Relaxed structures from a DFT study of the Σ59 (3 3 10)[1-10] symmetric tilt grain boundary in bcc Ta

They can include metastable forms and reference structures, such as a clean host or a free molecule. Learned potentials proposed many of the starting structures, and made any amorphous part.

The cleaved cell (Ta164, net moment 3.2 μB), relaxed in r2SCAN:
164
Lattice="9.3474 0 0 4.6737 12.6924 0 0 0 38.3568" pbc="T T F"
Ta 4.674 2.865 6.904
Ta 7.01 10.625 7.129
Ta 11.685 10.625 7.129
Ta 4.674 5.577 7.287
Ta 9.347 5.727 7.479
Ta 2.416 0.717 7.611
Ta 6.932 0.717 7.611
Ta 4.674 8.603 7.919
Ta 9.347 8.603 7.913
Ta 2.365 3.63 8.128
Ta 6.982 3.63 8.128
Ta 4.674 11.442 8.374
Ta 9.347 11.394 8.355
Ta 2.379 6.414 8.665
Ta 6.968 6.414 8.665
Ta 9.347 1.491 8.954
Ta 4.674 1.501 9.106
Ta 7.009 9.238 9.338
Ta 11.686 9.238 9.338
Ta 9.347 4.258 9.625
Ta 4.674 4.255 9.67
Ta 6.985 12.015 9.909
Ta 11.71 12.015 9.909
Ta 9.347 7.044 10.122
Ta 4.674 7.038 10.172
Ta 2.311 2.108 10.543
Ta 7.036 2.108 10.543
Ta 4.674 9.86 10.807
Ta 9.347 9.909 10.821
Ta 2.341 4.911 11.123
Ta 7.007 4.911 11.123
Ta 4.674 12.686 11.428
Ta 4.674 0 11.454
Ta 7.008 7.735 11.736
Ta 11.687 7.735 11.736
Ta 9.347 2.782 12.082
Ta 4.674 2.756 12.187
Ta 6.97 10.559 12.388
Ta 11.725 10.559 12.388
Ta 4.674 5.592 12.61
Ta 9.347 5.635 12.627
Ta 2.335 0.689 12.995
Ta 7.012 0.689 12.995
Ta 9.347 8.481 13.189
Ta 4.674 8.418 13.264
Ta 2.297 3.434 13.606
Ta 7.051 3.434 13.606
Ta 9.347 11.241 13.706
Ta 4.674 11.14 13.815
Ta 2.354 6.263 14.073
Ta 6.993 6.263 14.073
Ta 9.347 1.234 14.586
Ta 9.347 4.111 15.046
Ta 7.101 9.023 14.975
Ta 11.594 9.023 14.975
Ta 4.674 1.042 15.092
Ta 4.674 3.997 15.065
Ta 6.812 11.901 15.357
Ta 11.883 11.901 15.357
Ta 4.674 6.93 15.521
Ta 9.347 7.058 15.471
Ta 2.185 2.038 16.164
Ta 7.162 2.038 16.164
Ta 4.674 9.716 16.296
Ta 9.347 10.761 16.292
Ta 2.331 4.82 16.403
Ta 7.017 4.82 16.403
Ta 3.291 0.151 17.788
Ta 6.057 0.151 17.788
Ta 4.674 2.64 17.787
Ta 9.347 2.88 17.788
Ta 4.674 5.389 17.786
Ta 9.347 5.662 17.791
Ta 2.849 7.52 17.799
Ta 6.499 7.52 17.799
Ta 9.347 8.496 17.79
Ta 6.938 10.279 17.789
Ta 11.757 10.279 17.789
Ta 4.674 12.509 17.799
Ta 2.328 4.788 19.163
Ta 7.02 4.788 19.163
Ta 4.674 9.71 19.29
Ta 9.347 10.76 19.3
Ta 2.176 2.022 19.417
Ta 7.171 2.022 19.417
Ta 4.674 6.922 20.049
Ta 9.347 7.053 20.108
Ta 6.808 11.903 20.21
Ta 11.887 11.903 20.21
Ta 4.674 1.045 20.469
Ta 4.674 3.998 20.499
Ta 9.347 4.112 20.531
Ta 7.104 9.027 20.596
Ta 11.591 9.027 20.596
Ta 9.347 1.238 21.003
Ta 2.355 6.261 21.49
Ta 6.992 6.261 21.49
Ta 4.674 11.15 21.75
Ta 9.347 11.29 21.9
Ta 2.311 3.45 21.967
Ta 7.037 3.45 21.967
Ta 4.674 8.428 22.299
Ta 9.347 8.502 22.377
Ta 2.359 0.692 22.566
Ta 6.989 0.692 22.566
Ta 4.674 5.595 22.955
Ta 9.347 5.634 22.97
Ta 6.97 10.543 23.208
Ta 11.725 10.543 23.208
Ta 4.674 2.781 23.435
Ta 9.347 2.777 23.503
Ta 7.014 7.736 23.835
Ta 11.681 7.736 23.835
Ta 4.674 12.685 24.129
Ta 4.674 0.029 24.179
Ta 2.348 4.922 24.461
Ta 6.999 4.922 24.461
Ta 4.674 9.877 24.771
Ta 9.347 9.916 24.754
Ta 2.346 2.151 25.008
Ta 7.002 2.151 25.008
Ta 4.674 7.088 25.356
Ta 9.347 7.096 25.388
Ta 6.999 12.06 25.667
Ta 11.696 12.06 25.667
Ta 9.347 4.293 25.934
Ta 4.674 4.296 25.956
Ta 7.01 9.246 26.244
Ta 11.685 9.246 26.244
Ta 9.347 1.5 26.52
Ta 4.674 1.517 26.565
Ta 7.004 6.419 26.892
Ta 11.691 6.419 26.892
Ta 4.674 11.398 27.179
Ta 9.347 11.385 27.189
Ta 2.374 3.607 27.503
Ta 6.974 3.607 27.503
Ta 4.674 8.552 27.783
Ta 9.347 8.565 27.768
Ta 2.349 0.813 28.093
Ta 6.998 0.813 28.093
Ta 9.347 5.756 28.408
Ta 4.674 5.746 28.464
Ta 7.002 10.722 28.697
Ta 11.693 10.722 28.697
Ta 9.347 2.994 28.909
Ta 4.674 2.977 29.084
Ta 7.02 7.919 29.276
Ta 11.675 7.919 29.276
Ta 4.674 0.243 29.608
Ta 9.347 0.211 29.659
Ta 2.3 5.073 29.936
Ta 7.048 5.073 29.936
Ta 4.674 10.126 30.205
Ta 9.347 10.142 30.205
Ta 2.218 2.209 30.398
Ta 7.13 2.209 30.398
Ta 4.674 7.384 30.612
Ta 9.347 7.289 30.708
Ta 7.041 12.058 31.019
Ta 11.654 12.058 31.019
Ta 9.347 4.398 31.133
Ta 7.026 9.334 31.453
Ta 11.669 9.334 31.453

The cleaved cell (Ta164, net moment 5.4 μB), relaxed in r2SCAN:
164
Lattice="9.3474 0 0 4.6737 12.6924 0 0 0 38.3568" pbc="T T F"
Ta 7.009 9.347 6.882
Ta 11.686 9.347 6.882
Ta 7.002 12.067 7.342
Ta 11.693 12.067 7.342
Ta 4.674 7.37 7.719
Ta 9.347 7.377 7.714
Ta 2.34 2.147 7.957
Ta 7.008 2.147 7.957
Ta 4.674 10.139 8.143
Ta 9.347 10.138 8.143
Ta 2.344 5.076 8.505
Ta 7.003 5.076 8.505
Ta 4.674 0.243 8.727
Ta 9.347 0.246 8.737
Ta 7.012 7.914 9.065
Ta 11.683 7.914 9.065
Ta 4.674 3.017 9.32
Ta 9.347 3.015 9.315
Ta 7.011 10.725 9.654
Ta 11.684 10.725 9.654
Ta 4.674 5.763 9.913
Ta 9.347 5.762 9.906
Ta 2.339 0.819 10.264
Ta 7.008 0.819 10.264
Ta 9.347 8.546 10.567
Ta 4.674 8.552 10.574
Ta 2.338 3.595 10.832
Ta 7.01 3.595 10.832
Ta 4.674 11.385 11.177
Ta 9.347 11.382 11.161
Ta 7.012 6.406 11.428
Ta 11.683 6.406 11.428
Ta 4.674 1.51 11.802
Ta 9.347 1.504 11.798
Ta 7.013 9.238 12.102
Ta 11.682 9.238 12.102
Ta 4.674 4.292 12.397
Ta 9.347 4.289 12.382
Ta 7.003 12.06 12.674
Ta 11.692 12.06 12.674
Ta 4.674 7.088 13.001
Ta 9.347 7.094 12.987
Ta 2.337 2.156 13.337
Ta 7.01 2.156 13.337
Ta 4.674 9.88 13.571
Ta 9.347 9.919 13.591
Ta 2.338 4.924 13.881
Ta 7.009 4.924 13.881
Ta 4.674 0.034 14.177
Ta 4.674 12.688 14.203
Ta 7.015 7.731 14.515
Ta 11.68 7.731 14.515
Ta 9.347 2.782 14.836
Ta 4.674 2.785 14.909
Ta 6.971 10.539 15.141
Ta 11.724 10.539 15.141
Ta 4.674 5.594 15.397
Ta 9.347 5.631 15.384
Ta 2.351 0.692 15.775
Ta 6.996 0.692 15.775
Ta 4.674 8.425 16.038
Ta 9.347 8.498 15.964
Ta 2.307 3.453 16.374
Ta 7.041 3.453 16.374
Ta 9.347 11.289 16.446
Ta 4.674 11.147 16.586
Ta 2.354 6.262 16.861
Ta 6.994 6.262 16.861
Ta 9.347 1.242 17.334
Ta 9.347 4.115 17.817
Ta 7.105 9.032 17.756
Ta 11.59 9.032 17.756
Ta 4.674 1.05 17.87
Ta 4.674 4.001 17.851
Ta 6.801 11.906 18.133
Ta 11.894 11.906 18.133
Ta 9.347 7.058 18.245
Ta 4.674 6.926 18.298
Ta 2.173 2.025 18.92
Ta 7.174 2.025 18.92
Ta 9.347 10.771 19.045
Ta 4.674 9.718 19.057
Ta 2.326 4.785 19.197
Ta 7.021 4.785 19.197
Ta 2.853 7.536 20.544
Ta 6.494 7.536 20.544
Ta 3.291 0.166 20.553
Ta 6.056 0.166 20.553
Ta 4.674 2.657 20.555
Ta 9.347 2.89 20.557
Ta 4.674 5.403 20.565
Ta 9.347 5.672 20.565
Ta 9.347 8.509 20.553
Ta 6.937 10.294 20.558
Ta 11.758 10.294 20.558
Ta 4.674 12.52 20.558
Ta 2.329 4.859 21.963
Ta 7.019 4.859 21.963
Ta 4.674 9.73 22.052
Ta 9.347 10.778 22.056
Ta 2.188 2.068 22.169
Ta 7.159 2.068 22.169
Ta 4.674 6.954 22.83
Ta 9.347 7.084 22.878
Ta 6.819 11.925 22.982
Ta 11.876 11.925 22.982
Ta 4.674 1.073 23.248
Ta 4.674 4.027 23.284
Ta 9.347 4.13 23.312
Ta 7.103 9.046 23.371
Ta 11.592 9.046 23.371
Ta 9.347 1.253 23.751
Ta 2.353 6.289 24.291
Ta 6.995 6.289 24.291
Ta 4.674 11.162 24.521
Ta 9.347 11.276 24.644
Ta 2.308 3.452 24.738
Ta 7.039 3.452 24.738
Ta 4.674 8.444 25.088
Ta 9.347 8.508 25.157
Ta 2.342 0.701 25.341
Ta 7.006 0.701 25.341
Ta 4.674 5.621 25.747
Ta 9.347 5.66 25.755
Ta 6.971 10.573 25.954
Ta 11.724 10.573 25.954
Ta 4.674 2.794 26.172
Ta 9.347 2.806 26.242
Ta 7.016 7.768 26.628
Ta 11.679 7.768 26.628
Ta 4.674 0.015 26.918
Ta 4.674 12.689 26.894
Ta 2.336 4.942 27.234
Ta 7.012 4.942 27.234
Ta 9.347 9.913 27.531
Ta 4.674 9.871 27.55
Ta 2.339 2.132 27.76
Ta 7.009 2.132 27.76
Ta 4.674 7.06 28.21
Ta 9.347 7.072 28.221
Ta 7.004 12.001 28.469
Ta 11.691 12.001 28.469
Ta 4.674 4.271 28.71
Ta 9.347 4.274 28.729
Ta 7.008 9.238 29.025
Ta 11.687 9.238 29.025
Ta 4.674 1.51 29.274
Ta 9.347 1.5 29.273
Ta 7.012 6.447 29.705
Ta 11.683 6.447 29.705
Ta 4.674 11.4 29.997
Ta 9.347 11.398 29.994
Ta 2.341 3.674 30.229
Ta 7.007 3.674 30.229
Ta 4.674 8.619 30.465
Ta 9.347 8.608 30.472
Ta 2.339 0.811 30.717
Ta 7.009 0.811 30.717
Ta 4.674 5.599 31.051
Ta 9.347 5.601 31.055
Ta 7.018 10.63 31.233
Ta 11.677 10.63 31.233
Ta 4.674 2.859 31.474
Ta 9.347 2.853 31.47
